Relaxed structures: amorphous Si56Ge36Ca8 oxide

A learned potential made each cell by melting and quenching, and DFT then relaxed it at 0 K.

A cell of the glass, with its volume free (Ca3Ge12O65Si19), relaxed in r2SCAN+rVV10:
99
Lattice="11.5206 0 0 0 11.5206 0 0 0 11.5206" pbc="T T T"
O 0.258 0.372 0.192
O 5.421 1.218 0.151
Ge 9.992 3.819 0.432
O 6.889 5.699 0.403
O 10.421 7.407 0.387
O 5.168 10.084 0.4
O 2.697 10.984 0.377
Si 6.181 11.333 0.44
Si 3.625 9.672 0.582
O 9.337 9.793 0.567
O 1.694 2.771 0.694
Ge 0.306 6.398 0.747
O 11.249 4.832 1.186
Si 1.304 11.171 1.201
Si 9.532 8.373 1.35
O 9.086 3.031 1.644
O 0.794 9.725 1.621
Ge 6.821 6.585 1.853
O 8.135 7.74 1.909
O 6.922 11.344 1.908
O 5.366 7.505 1.977
O 1.033 7.149 2.16
O 3.497 9.263 2.164
Ge 1.611 2.344 2.367
O 1.524 0.588 2.514
Si 0.484 8.571 2.707
O 10.366 8.589 2.752
O 4.54 0.624 2.905
O 3.105 2.903 3.031
Si 4.575 8.44 3.023
O 6.8 5.363 3.075
Ge 5.928 11.177 3.343
O 0.261 2.879 3.366
O 5.659 2.977 3.536
Ca 8.134 2.546 3.628
Si 4.313 2.055 3.669
O 5.666 9.483 3.749
O 1.145 8.836 4.129
Si 6.002 4.483 4.203
O 3.849 7.608 4.167
O 10.558 0.76 4.519
O 6.776 0.49 4.601
O 4.541 5.061 4.612
Si 11.48 2.123 4.762
O 3.929 1.596 5.183
O 2.338 10.889 5.241
O 7.131 4.173 5.275
Si 4.387 6.543 5.289
O 1.329 1.772 5.512
Si 1.306 9.658 5.494
O 10.538 3.07 5.736
O 5.887 6.943 5.698
Ca 7.253 8.631 5.691
Si 2.63 0.862 5.82
O 8.735 10.624 5.833
Si 10.24 11.282 5.817
O 8.289 1.809 5.917
O 11.337 10.147 5.903
Ge 7.376 0.255 6.33
O 3.237 6.574 6.422
O 1.755 8.728 6.707
O 6.106 10.474 6.692
Si 9.605 2.229 6.786
O 10.361 0.796 7.083
Ca 6.862 5.435 7.135
O 2.86 0.713 7.378
Si 2.923 7.841 7.376
O 4.281 8.717 7.392
O 7.956 7.598 7.537
O 4.815 4.792 7.929
O 7.412 0.578 8.09
O 9.177 2.848 8.212
Ge 5.272 9.894 8.191
O 2.426 7.421 8.841
Ge 3.383 0.836 9.005
Si 7.873 8.304 8.966
O 4.793 1.834 9.145
Ge 8.355 1.586 9.188
O 6.38 8.985 9.178
O 8.977 9.506 9.191
O 4.164 10.772 9.258
O 6.853 5.275 9.438
Ge 5.043 4.983 9.59
O 1.926 1.5 9.72
O 9.543 0.592 10.045
O 7.215 2.453 10.165
O 8.15 7.328 10.246
Si 2.812 7.105 10.377
Si 5.62 2.297 10.473
O 4.167 6.237 10.453
Si 7.836 5.78 10.618
Ge 8.898 10.557 10.578
O 10.901 2.885 10.69
O 9.158 4.894 10.815
O 7.258 11.116 10.805
O 5.013 3.736 10.854
Ge 0.773 1.893 10.983
O 1.514 6.364 11.018
O 3.124 8.488 11.16

A cell of the glass, with its volume free (Ca3Ge12O65Si19), relaxed in r2SCAN+rVV10:
99
Lattice="11.4027 0 0 0 11.4027 0 0 0 11.4027" pbc="T T T"
Ge 9.206 6.175 0.159
O 7.323 5.848 0.381
Ge 7.839 8.824 0.456
O 0.702 3.504 0.641
O 10.715 0.507 0.712
Si 3.076 10.294 0.741
O 9.167 7.779 0.883
O 6.959 3.212 0.955
Ge 2.346 3.024 1.073
O 1.538 10.379 1.264
O 3.095 4.496 1.638
O 9.134 5.108 1.689
Ge 0.693 0.403 1.761
O 2.024 1.557 1.938
Ge 7.363 4.668 1.909
O 6.975 9.314 1.878
O 4.066 10.211 2.005
O 6.612 0.797 2.138
Ca 11.35 5.2 2.122
O 5.794 5.471 2.439
O 4.762 2.83 2.942
Ge 4.381 4.545 2.899
Ge 6.948 10.677 2.936
Ge 6.421 2.235 3.154
O 0.077 0.343 3.377
O 7.538 3.584 3.359
Si 4.152 10.119 3.616
O 1.062 4.415 3.739
O 8.473 10.924 3.764
O 5.702 10.129 4.055
O 1.572 6.959 4.184
O 3.383 8.809 4.16
O 3.388 0.007 4.259
O 3.585 5.192 4.323
Si 1.972 5.379 4.589
O 0.852 9.531 4.588
O 6.334 1.44 4.724
Si 1.982 8.373 4.84
Si 0.336 11.052 4.795
Si 8.848 10.602 5.302
O 8.912 8.994 5.419
O 10.353 11.199 5.632
Si 3.017 0.369 5.783
O 1.355 0.474 5.808
O 10.44 6.835 5.843
O 8.34 2.526 5.99
Si 7.127 1.431 6.118
O 1.617 5.338 6.206
O 3.638 1.735 6.297
O 7.849 11.371 6.322
O 10.598 4.033 6.498
Si 9.551 8.02 6.547
O 2.16 8.261 6.462
Ge 11.376 5.612 6.734
O 3.411 10.535 6.771
Si 9.139 3.499 6.984
O 6.086 1.702 7.321
O 8.226 4.738 7.392
O 8.312 7.475 7.405
O 10.424 9.059 7.444
Si 4.528 2.162 7.618
Si 2.645 9.354 7.569
Ca 0.1 0.949 7.953
O 4.334 3.655 8.031
O 9.492 2.489 8.247
O 11.276 6.376 8.292
O 1.344 10.046 8.31
Ge 7.976 6.118 8.417
O 3.542 8.638 8.703
O 3.889 1.171 8.803
O 6.325 6.182 8.884
Ge 11.243 9.298 8.944
Ca 3.379 4.792 9.554
O 10.628 10.832 9.603
O 0.595 2.082 9.677
O 0.955 4.716 9.743
Si 8.96 2.657 9.792
O 7.51 3.344 9.795
O 9.043 6.132 9.789
Si 0.399 6.402 9.891
O 2.012 6.864 9.913
Si 3.247 7.891 10.121
O 11.272 8.069 10.106
O 8.891 1.191 10.408
Si 4.006 1.412 10.39
Si 0.242 3.426 10.435
O 10.014 3.603 10.569
Ge 6.056 6.399 10.617
O 4.345 6.814 10.571
O 5.521 1.856 10.712
O 6.688 8.14 10.745
O 5.36 4.579 10.756
O 3.102 2.702 10.905
Si 6.291 3.268 10.879
Si 9.761 11.345 10.919
O 3.525 0.107 11.188
O 3.069 8.942 11.296
O 8.694 10.241 11.314
O 11.04 6.034 11.376

A cell of the glass, with its volume free (Ca2Ge13O66Si19), relaxed in r2SCAN+rVV10:
100
Lattice="11.4031 0 0 0 11.4031 0 0 0 11.4031" pbc="T T T"
O 11.294 7.835 0.212
O 1.316 10.046 0.649
Si 10.83 2.545 0.703
O 2.332 3.259 0.812
O 4.072 7.764 0.816
Si 11.24 9.359 0.795
Ge 1.819 0.305 0.89
O 1.552 5.775 0.853
O 5.37 0.538 1.01
O 0.348 1.244 0.994
O 7.79 6.212 1.091
O 9.386 2.143 1.257
O 11.314 3.857 1.512
Si 1.469 4.346 1.693
O 4.839 4.686 1.709
O 2.856 0.268 2.331
Ge 3.392 7.804 2.422
O 10.857 9.307 2.403
Ge 4.585 0.453 2.557
O 7.645 0.958 2.618
Ge 7.858 5.353 2.609
O 1.676 7.782 2.573
Si 8.64 2.229 2.654
O 7.794 3.61 2.693
O 1.877 4.531 3.19
Si 4.93 5.243 3.212
O 3.998 9.175 3.244
O 9.318 5.912 3.334
O 5.811 10.712 3.299
O 4.884 1.957 3.398
O 6.43 5.773 3.526
O 3.927 6.498 3.456
Ge 0.491 8.554 3.598
Si 7.286 11.292 3.733
O 9.586 2.002 3.952
O 8.291 10.047 3.954
O 4.383 4.263 4.407
O 11.239 7.213 4.52
Si 9.753 6.572 4.744
Si 4.583 2.698 4.805
O 1.236 9.547 4.806
Ge 4.805 9.57 4.758
O 4.074 11.184 4.96
Ca 2.315 5.51 5.07
O 8.688 7.708 5.147
O 7.092 0.557 5.177
O 6.355 8.939 5.291
Si 7.963 9.128 5.282
Si 9.763 2.022 5.568
O 3.322 2.095 5.653
O 5.814 2.701 5.849
O 10.941 3.046 5.905
O 9.848 5.467 5.892
O 3.874 8.798 6.042
Si 3.347 0.546 6.208
O 10.039 0.552 6.182
Si 7.013 1.726 6.287
O 8.384 2.563 6.253
O 1.864 0.043 6.579
Ge 1.233 9.813 6.559
O 8.48 9.868 6.62
Si 10.87 4.471 6.686
O 0.932 5.072 6.766
O 11.011 9.737 7.145
O 3.434 6.272 7.173
Si 9.734 10.723 7.197
O 4.287 0.277 7.49
Ge 3.525 7.937 7.515
O 6.784 0.984 7.693
O 1.958 8.736 7.743
O 10.171 4.167 8.117
Si 5.641 0.008 8.322
O 6.112 9.837 8.316
Ca 2.163 5.078 8.628
O 9.488 11.228 8.727
O 4.419 8.112 9.188
O 2.186 3.149 9.505
Ge 6.473 8.753 9.726
O 5.389 0.462 9.836
Ge 10.234 4.52 9.787
O 8.247 8.935 9.782
O 0.176 5.637 10.018
O 8.882 5.541 10.174
O 6.556 7.023 10.219
O 2.049 7.278 10.182
Ge 8.908 10.493 10.215
O 4.028 5.503 10.436
O 10.56 2.993 10.558
Ge 3.751 7.225 10.595
Si 2.847 2.562 10.797
O 2.68 0.931 10.94
O 4.476 2.812 10.901
O 6.643 4.496 10.911
Si 7.5 5.877 10.922
O 7.705 0.09 11.018
Si 0.847 6.647 11.107
O 5.851 9.624 11.136
Si 6.084 11.252 11.159
Ge 4.991 4.358 11.396
O 10.168 10.242 11.389

A cell of the glass, with its volume free (Ca3Ge12O65Si19), relaxed in r2SCAN+rVV10:
99
Lattice="11.3167 0 0 0 11.3167 0 0 0 11.3167" pbc="T T T"
Ca 7.08 0.405 0.327
O 10.864 9.159 0.267
Si 7.791 6.182 0.418
O 6.145 2.933 0.494
O 2.685 2.975 0.617
Si 9.766 10.305 0.567
O 4.012 7.397 0.71
O 2.745 9.737 0.739
Ge 1.52 1.706 0.821
Ge 7.741 3.39 1.208
O 2.251 5.493 1.19
O 8.321 9.792 1.208
O 7.222 7.422 1.276
O -0.001 2.36 1.387
O 4.807 4.954 1.406
O 8.729 1.896 1.466
O 8.239 5.031 1.489
Si 3.681 6.118 1.675
O 10.454 11.236 1.723
O 2.358 0.67 1.934
Si 10.169 1.456 2.115
O 5.801 0.516 2.237
Si 7.734 8.618 2.206
Si 2.531 10.372 2.207
Ca 4.656 2.621 2.302
O 6.933 3.187 2.906
O 6.491 9.19 3.039
O 1.262 9.78 3.012
O 3.803 10.091 3.135
O 3.546 6.631 3.181
O 8.941 8.127 3.163
Ge 5.469 10.565 3.363
O 10.223 1.602 3.708
O 3.624 3.171 4.038
O 9.094 10.603 4.404
Ge 7.436 3.094 4.548
Ge 9.42 8.906 4.643
Si 1.184 9.371 4.599
Si 3.303 7.032 4.72
Si 9.433 0.79 4.893
O 2.369 8.331 4.896
O 11.099 8.615 4.914
O 8.008 1.519 5.05
O 5.544 10.72 5.106
O 8.401 4.418 5.27
O 4.761 7.349 5.368
O 1.335 2.277 5.538
Ge 3.072 2.687 5.549
O 1.333 10.693 5.506
O 2.616 5.827 5.552
O 6.191 3.476 5.774
O 8.437 8.21 5.886
O 3.668 1.088 6.023
O 10.337 0.789 6.235
Ge 0.782 0.838 6.309
Si 4.851 0.101 6.388
Si 7.275 4.516 6.489
O 6.617 5.954 6.692
Si 5.343 6.937 6.822
O 3.323 3.724 6.951
Si 2.909 5.284 7.066
O 6.052 0.907 7.155
Ge 7.735 8.522 7.437
O 6.006 8.261 7.514
O 4.323 10.338 7.523
O 4.137 6.221 7.644
O 7.968 3.968 7.845
O 8.073 10.203 7.872
O 1.287 0.689 7.961
O 1.587 5.462 7.973
O 11.165 2.939 8.33
Ge 7.009 0.163 8.372
O 8.366 7.384 8.554
Ge 0.351 4.492 8.75
O 10.215 5.473 8.794
Si 4.372 10.352 9.144
O 7.784 1.486 9.202
Ge 7.366 3.264 9.304
O 10.802 7.94 9.293
Si 1.686 0.139 9.388
O 5.671 3.572 9.391
Si 9.63 6.832 9.38
O 1.043 9.996 9.534
O 5.879 10.855 9.645
O 3.285 0.142 9.655
Ca 10.106 1.874 9.903
O 4.025 8.96 9.888
Si 0.443 8.713 10.301
O 3.641 4.783 10.352
O 0.944 4.374 10.453
O 1.009 1.062 10.577
O 8.463 3.437 10.682
O 1.726 7.801 10.707
O 9.263 11.215 10.684
O 6.601 5.657 10.753
Ge 5.298 4.457 10.943
O 9.087 6.659 10.898
Si 2.324 4.468 11.249
Si 3.151 8.437 11.162

A cell of the glass, with its volume free (Ca3Ge12O65Si19), relaxed in r2SCAN+rVV10:
99
Lattice="11.2195 0 0 0 11.2195 0 0 0 11.2195" pbc="T T T"
O 10.742 8.17 0.235
Ge 8.584 0.985 0.437
O 8.683 10.455 0.521
Si 0.19 0.708 0.55
O 10.144 1.711 0.769
Si 0.15 6.797 0.886
O 8.25 7.349 0.873
O 1.54 1.529 0.961
Ge 10.025 9.463 1.173
Ge 4.526 8.174 1.251
O 1.646 7.141 1.361
O 7.597 1.956 1.534
O 0.054 10.65 1.557
O 3.987 6.583 1.817
O 6.178 7.931 1.843
O 10.531 6.165 2.129
Ca 6.002 5.522 2.204
O 3.725 9.457 2.227
Si 7.821 7.987 2.457
Ge 1.757 2.1 2.583
O 3.013 3.301 2.568
O 9.282 8.808 2.584
Ge 2.446 6.997 2.937
O 8.103 6.479 3.217
Ge 7.738 1.839 3.263
O 0.39 2.787 3.381
O 6.979 0.309 3.512
Si 9.668 5.965 3.486
O 2.417 0.833 3.574
O 1.158 8.06 3.681
O 6.939 3.342 3.805
O 9.563 4.372 3.785
O 2.127 5.476 3.765
O 7.276 8.856 3.825
Si 3.106 4.238 3.894
Si 3.774 9.264 3.862
O 4.724 4.591 3.985
O 9.264 1.811 4.083
O 3.719 7.684 4.1
Si 10.317 3.046 4.314
Si 6.683 10.204 4.385
O 5.06 10.044 4.455
O 10.351 6.589 4.824
Si 5.79 3.678 4.88
O 2.695 9.918 4.939
Si 2.13 0.212 5.022
O 2.72 3.406 5.247
Ge 0.396 7.748 5.204
O 5.064 2.293 5.304
O 0.605 0.271 5.467
O 10.736 9.112 5.834
O 10.754 3.12 5.876
O 6.915 10.587 5.948
Si 3.661 2.433 6.144
O 3.08 0.924 6.187
O 6.104 4.543 6.212
O 1.531 7.276 6.464
Si 10.978 10.548 6.509
O 9.578 0.109 6.683
O 3.753 6.052 6.797
Ca 4.581 10.016 6.833
O 5.753 8.278 7.194
Ge 7.96 11.12 7.237
O 9.214 5.003 7.332
Ge 4.828 4.852 7.412
O 4.041 3.185 7.55
Ge 10.351 3.687 7.475
O 8.403 7.496 7.524
O 7.28 1.482 7.638
Si 2.685 7.039 7.563
O 0.592 10.425 7.876
Si 9.257 6.36 8.235
Ge 7.059 8.383 8.243
O 3.278 8.451 8.155
O 0.533 4.15 8.415
O 10.803 6.818 8.417
O 9.568 2.479 8.463
O 7.762 10.002 8.531
O 2.161 1.163 8.898
Si 8.016 2.288 8.868
O 2.246 6.254 8.924
O 5.358 5.32 8.97
O 4.527 10.548 9.051
O 7.266 3.66 9.207
Si 1.287 11.105 9.189
Ge 0.641 5.701 9.253
Ca 4.117 1.567 9.647
Si 3.582 9.344 9.556
O 8.738 6.059 9.756
O 6.818 7.823 9.9
O 2.124 9.919 9.974
O 7.88 1.284 10.12
Si 6.05 4.321 10.087
O 0.087 0.223 10.247
O 5.103 3.255 10.736
Si 7.652 6.736 10.747
O 4.206 8.485 10.799
O 0.259 5.644 10.945
O 6.668 5.432 11.181
